Relaxed crystal structures

NiHfF6 (R-3), relaxed in r2SCAN+U:
{"group": "R-3", "cell": {"a": 5.312, "c": 13.919}, "sites": [["Ni", "3a", 0, 0, 0], ["Hf", "3b", 0, 0, 0.5], ["F", "18f", -0.001, 0.3958, 0.2498]]}

AgNiF3 (Pm-3m), relaxed in r2SCAN+U:
{"group": "Pm-3m", "cell": {"a": 3.948}, "sites": [["Ag", "1b", 0.5, 0.5, 0.5], ["Ni", "1a", 0, 0, 0], ["F", "3d", 0.5, 0, 0]]}

RbNiF4 (P4/mbm), relaxed in r2SCAN+U:
{"group": "P4/mbm", "cell": {"a": 5.282, "c": 6.048}, "sites": [["Rb", "2c", 0, 0.5, 0.5], ["Ni", "2a", 0, 0, 0], ["F", "4g", 0.3133, 0.8133, 0], ["F", "4e", 0, 0, 0.2927]]}

NiPdF4 (Cmmm), relaxed in r2SCAN+U:
{"group": "Cmmm", "cell": {"a": 6.915, "b": 6.875, "c": 3.176}, "sites": [["Ni", "2a", 0, 0, 0], ["Pd", "2c", 0.5, 0, 0.5], ["F", "4g", 0.2861, 0, 0], ["F", "4j", 0, 0.1844, 0.5]]}

BaNi2F6 (Fm-3m), relaxed in r2SCAN+U:
{"group": "Fm-3m", "cell": {"a": 8.007}, "sites": [["Ba", "4a", 0, 0, 0], ["Ni", "8c", 0.25, 0.25, 0.25], ["F", "24d", 0, 0.25, 0.25]]}

PbNi2F6 (Fm-3m), relaxed in r2SCAN+U:
{"group": "Fm-3m", "cell": {"a": 7.901}, "sites": [["Pb", "4a", 0, 0, 0], ["Ni", "8c", 0.25, 0.25, 0.25], ["F", "24d", 0, 0.25, 0.25]]}

AgNiF3 (R-3c), relaxed in r2SCAN+U:
{"group": "R-3c", "cell": {"a": 5.597, "c": 13.455}, "sites": [["Ag", "6a", 0, 0, 0.25], ["Ni", "6b", 0, 0, 0], ["F", "18e", 0.4279, 0, 0.25]]}
